Relaxed surfaces of LaNiZn (P-62m)

Miller indices refer to the conventional cell with roughly a = 7.3 Å, c = 4.0 Å. A slab's termination, or an adsorbate's site, needn't be the most stable one. Unless it was free, the lattice is the bulk crystal's, which may come from another functional.

A (11-21) slab (9 La, 9 Ni and 9 Zn atoms), relaxed in r2SCAN with the first 9 atoms held:
27
Lattice="8.2309 0 0 -1.3347 8.122 0 0 0 22.4242" pbc="T T F"
Zn 3.405 4.01 10.476
Ni 5.042 5.939 10.62
La 1.336 1.573 11.051
Zn 6.593 0.232 11.356
Zn -0.84 6.544 11.356
La 6.378 3.451 11.733
La 2.371 6.853 11.733
Ni 4.115 1.616 11.948
Ni 0.927 4.323 11.948
Zn 1.507 1.775 8.048
Ni 3.078 3.626 8.183
La 6.408 7.547 8.474
Zn 5.459 4.33 8.754
Zn 3.388 6.089 8.754
La 4.513 1.297 9.008
La 0.548 4.664 9.008
Ni 7.304 2.028 9.231
Ni 0.817 7.537 9.231
Ni 0.061 0.072 13.22
Zn 5.254 6.187 13.182
La 3.241 3.817 13.61
Zn 2.445 0.583 13.885
Zn 0.179 2.507 13.885
Ni 6.166 3.816 14.25
Ni 2.765 6.703 14.25
La 5.753 0.821 14.411
La -0.123 5.81 14.411

A (11-21) slab (9 La, 9 Ni and 9 Zn atoms), relaxed in r2SCAN with the first 12 atoms held:
27
Lattice="8.2309 0 0 -1.3347 8.122 0 0 0 22.4242" pbc="T T F"
Zn 1.507 1.775 6.798
Ni 3.078 3.626 6.933
La 6.408 7.547 7.224
Zn 5.459 4.33 7.504
Zn 3.388 6.089 7.504
La 4.513 1.297 7.758
La 0.548 4.664 7.758
Ni 7.304 2.028 7.981
Ni 0.817 7.537 7.981
Zn 3.405 4.01 9.226
Ni 5.042 5.939 9.37
La 1.336 1.573 9.801
Zn 6.573 0.263 10.068
Zn -0.807 6.529 10.068
La 6.384 3.431 10.367
La 2.35 6.856 10.367
Ni 4.149 1.624 10.816
Ni 0.93 4.357 10.816
Ni 0.084 0.099 11.926
Zn 5.277 6.215 11.858
La 3.275 3.858 12.384
Zn 2.48 0.584 12.59
Zn 0.175 2.542 12.59
Ni 6.171 3.831 12.905
Ni 2.779 6.711 12.905
La 5.778 0.831 13.137
La -0.117 5.836 13.137

A (11-21) slab with CO2H added as an adsorbate (1 C, 1 H, 9 La, 9 Ni, 2 O and 9 Zn atoms), relaxed in r2SCAN with the first 12 atoms held:
31
Lattice="8.2309 0 0 -1.3347 8.122 0 0 0 22.4242" pbc="T T F"
Zn 1.507 1.775 6.798
Ni 3.078 3.626 6.933
La 6.408 7.547 7.224
Zn 5.459 4.33 7.504
Zn 3.388 6.089 7.504
La 4.513 1.297 7.758
La 0.548 4.664 7.758
Ni 7.304 2.028 7.981
Ni 0.817 7.537 7.981
Zn 3.405 4.01 9.226
Ni 5.042 5.939 9.37
La 1.336 1.573 9.801
Zn 6.543 0.278 9.991
Zn -0.729 6.5 10.022
La 6.358 3.395 10.334
La 2.411 6.876 10.389
Ni 0.936 4.429 10.774
Ni 4.168 1.53 10.853
Zn 5.494 6.127 11.751
Ni 8.1 0.095 11.856
La 3.297 3.695 12.415
Zn 0.1 2.846 12.577
Ni 3.631 0.107 12.787
Ni 6.157 3.996 12.922
Zn 1.543 0.998 13.231
La 0.058 5.86 13.178
La 6.096 0.872 13.357
O 2.45 5.578 13.898
C 2.785 6.834 13.861
O 3.737 7.107 14.875
H 4.087 6.251 15.18

A (11-21) slab with CO2H added as an adsorbate (1 C, 1 H, 9 La, 9 Ni, 2 O and 9 Zn atoms), relaxed in r2SCAN with the first 12 atoms held:
31
Lattice="8.2309 0 0 -1.3347 8.122 0 0 0 22.4242" pbc="T T F"
Zn 1.507 1.775 6.798
Ni 3.078 3.626 6.933
La 6.408 7.547 7.224
Zn 5.459 4.33 7.504
Zn 3.388 6.089 7.504
La 4.513 1.297 7.758
La 0.548 4.664 7.758
Ni 7.304 2.028 7.981
Ni 0.817 7.537 7.981
Zn 3.405 4.01 9.226
Ni 5.042 5.939 9.37
La 1.336 1.573 9.801
Zn -0.751 6.514 10.036
Zn 6.56 0.254 10.087
La 2.388 6.866 10.294
La 6.374 3.402 10.383
Ni 1.001 4.42 10.813
Ni 4.104 1.421 11.066
Zn 5.532 6.212 11.782
Ni -0.026 0.197 11.939
La 3.413 3.896 12.42
Zn 0.222 2.716 12.576
Zn 2.04 0.965 12.804
Ni 2.649 7.837 12.834
Ni 6.304 3.999 12.916
La 0.16 5.839 13.175
La 6.195 0.797 13.463
C 2.93 6.577 14.114
O 2.48 5.372 14.267
O 3.854 6.92 15.117
H 4.102 6.103 15.583

A (11-21) slab (9 La, 9 Ni and 9 Zn atoms), relaxed in r2SCAN with the first 12 atoms held:
27
Lattice="8.2309 0 0 -1.3347 8.122 0 0 0 22.4242" pbc="T T F"
Zn 1.507 1.775 6.798
Ni 3.078 3.626 6.933
La 6.408 7.547 7.224
Zn 5.459 4.33 7.504
Zn 3.388 6.089 7.504
La 4.513 1.297 7.758
La 0.548 4.664 7.758
Ni 7.304 2.028 7.981
Ni 0.817 7.537 7.981
Zn 3.405 4.01 9.226
Ni 5.042 5.939 9.37
La 1.336 1.573 9.801
Zn 6.561 0.273 10.017
Zn -0.77 6.538 10.035
La 6.383 3.442 10.335
La 2.386 6.83 10.391
Ni 4.211 1.668 10.598
Ni 0.917 4.437 10.874
Zn 5.416 6.147 11.784
Ni 8.06 0.137 11.975
La 3.284 3.57 12.381
Ni 3.323 0.506 12.466
Zn 0.023 2.809 12.648
Ni 6.098 4.021 12.9
La -0.019 5.975 13.128
La 5.846 0.808 13.247
Zn 1.367 1.008 13.607

A (11-21) slab with CO2H added as an adsorbate (1 C, 1 H, 9 La, 9 Ni, 2 O and 9 Zn atoms), relaxed in r2SCAN with the first 12 atoms held:
31
Lattice="8.2309 0 0 -1.3347 8.122 0 0 0 22.4242" pbc="T T F"
Zn 1.507 1.775 6.798
Ni 3.078 3.626 6.933
La 6.408 7.547 7.224
Zn 5.459 4.33 7.504
Zn 3.388 6.089 7.504
La 4.513 1.297 7.758
La 0.548 4.664 7.758
Ni 7.304 2.028 7.981
Ni 0.817 7.537 7.981
Zn 3.405 4.01 9.226
Ni 5.042 5.939 9.37
La 1.336 1.573 9.801
Zn 6.561 0.26 10.108
Zn -0.807 6.517 10.108
La 6.383 3.429 10.367
La 2.349 6.855 10.367
Ni 4.163 1.621 10.791
Ni 0.924 4.371 10.791
Zn 5.312 6.256 11.822
Ni 0.149 0.176 11.916
La 3.305 3.892 12.383
Zn 2.566 0.627 12.573
Zn 0.202 2.634 12.573
Ni 6.209 3.866 12.84
Ni 2.808 6.754 12.84
La 5.959 0.79 13.388
La -0.187 6.008 13.388
O 6.792 0.035 15.528
O -1.067 6.708 15.528
C 6.319 7.442 16.095
H 6.336 7.462 17.198

A (11-21) slab with CO2H added as an adsorbate (1 C, 1 H, 9 La, 9 Ni, 2 O and 9 Zn atoms), relaxed in r2SCAN with the first 12 atoms held:
31
Lattice="8.2309 0 0 -1.3347 8.122 0 0 0 22.4242" pbc="T T F"
Zn 1.507 1.775 6.798
Ni 3.078 3.626 6.933
La 6.408 7.547 7.224
Zn 5.459 4.33 7.504
Zn 3.388 6.089 7.504
La 4.513 1.297 7.758
La 0.548 4.664 7.758
Ni 7.304 2.028 7.981
Ni 0.817 7.537 7.981
Zn 3.405 4.01 9.226
Ni 5.042 5.939 9.37
La 1.336 1.573 9.801
Zn 6.558 0.26 10.103
Zn -0.792 6.52 10.053
La 6.383 3.439 10.335
La 2.358 6.839 10.357
Ni 4.127 1.642 10.78
Ni 0.913 4.364 10.813
Ni 0.112 0.097 11.902
Zn 5.261 6.255 11.873
Zn 2.482 0.548 12.515
Zn 0.149 2.524 12.554
La 3.339 3.814 12.563
Ni 6.276 3.925 12.835
Ni 2.777 6.692 12.862
La -0.115 5.86 13.121
La 5.696 0.891 13.319
O 3.792 2.576 14.655
C 4.285 2.11 15.729
O 5.251 1.32 15.763
H 3.821 2.425 16.677

A (11-21) slab with CO2H added as an adsorbate (1 C, 1 H, 9 La, 9 Ni, 2 O and 9 Zn atoms), relaxed in r2SCAN with the first 15 atoms held:
31
Lattice="8.2309 0 0 -1.3347 8.122 0 0 0 22.4242" pbc="T T F"
La 5.753 0.821 6.763
La -0.123 5.81 6.763
Ni 6.166 3.816 6.924
Ni 2.765 6.703 6.924
Zn 2.445 0.583 7.289
Zn 0.179 2.507 7.289
La 3.241 3.817 7.564
Ni 0.061 0.072 7.954
Zn 5.254 6.187 7.993
Ni 4.115 1.616 9.226
Ni 0.927 4.323 9.226
La 6.378 3.451 9.441
La 2.371 6.853 9.441
Zn 6.593 0.232 9.818
Zn -0.84 6.544 9.818
La 1.285 1.568 10.06
Zn 3.294 3.93 10.552
Ni 5.106 6.017 10.66
Ni 0.869 7.601 11.827
Ni 7.21 2.242 11.946
La 4.517 1.251 12.103
Zn 5.425 4.243 12.298
Zn 3.372 6.049 12.338
La 0.491 4.694 12.382
La 6.414 7.565 12.838
Ni 3.068 3.621 12.887
Zn 1.521 1.77 13.022
O -0.59 5.656 14.357
O 6.225 7.065 15.315
C 7.019 6.108 15.376
H 7.209 5.616 16.341
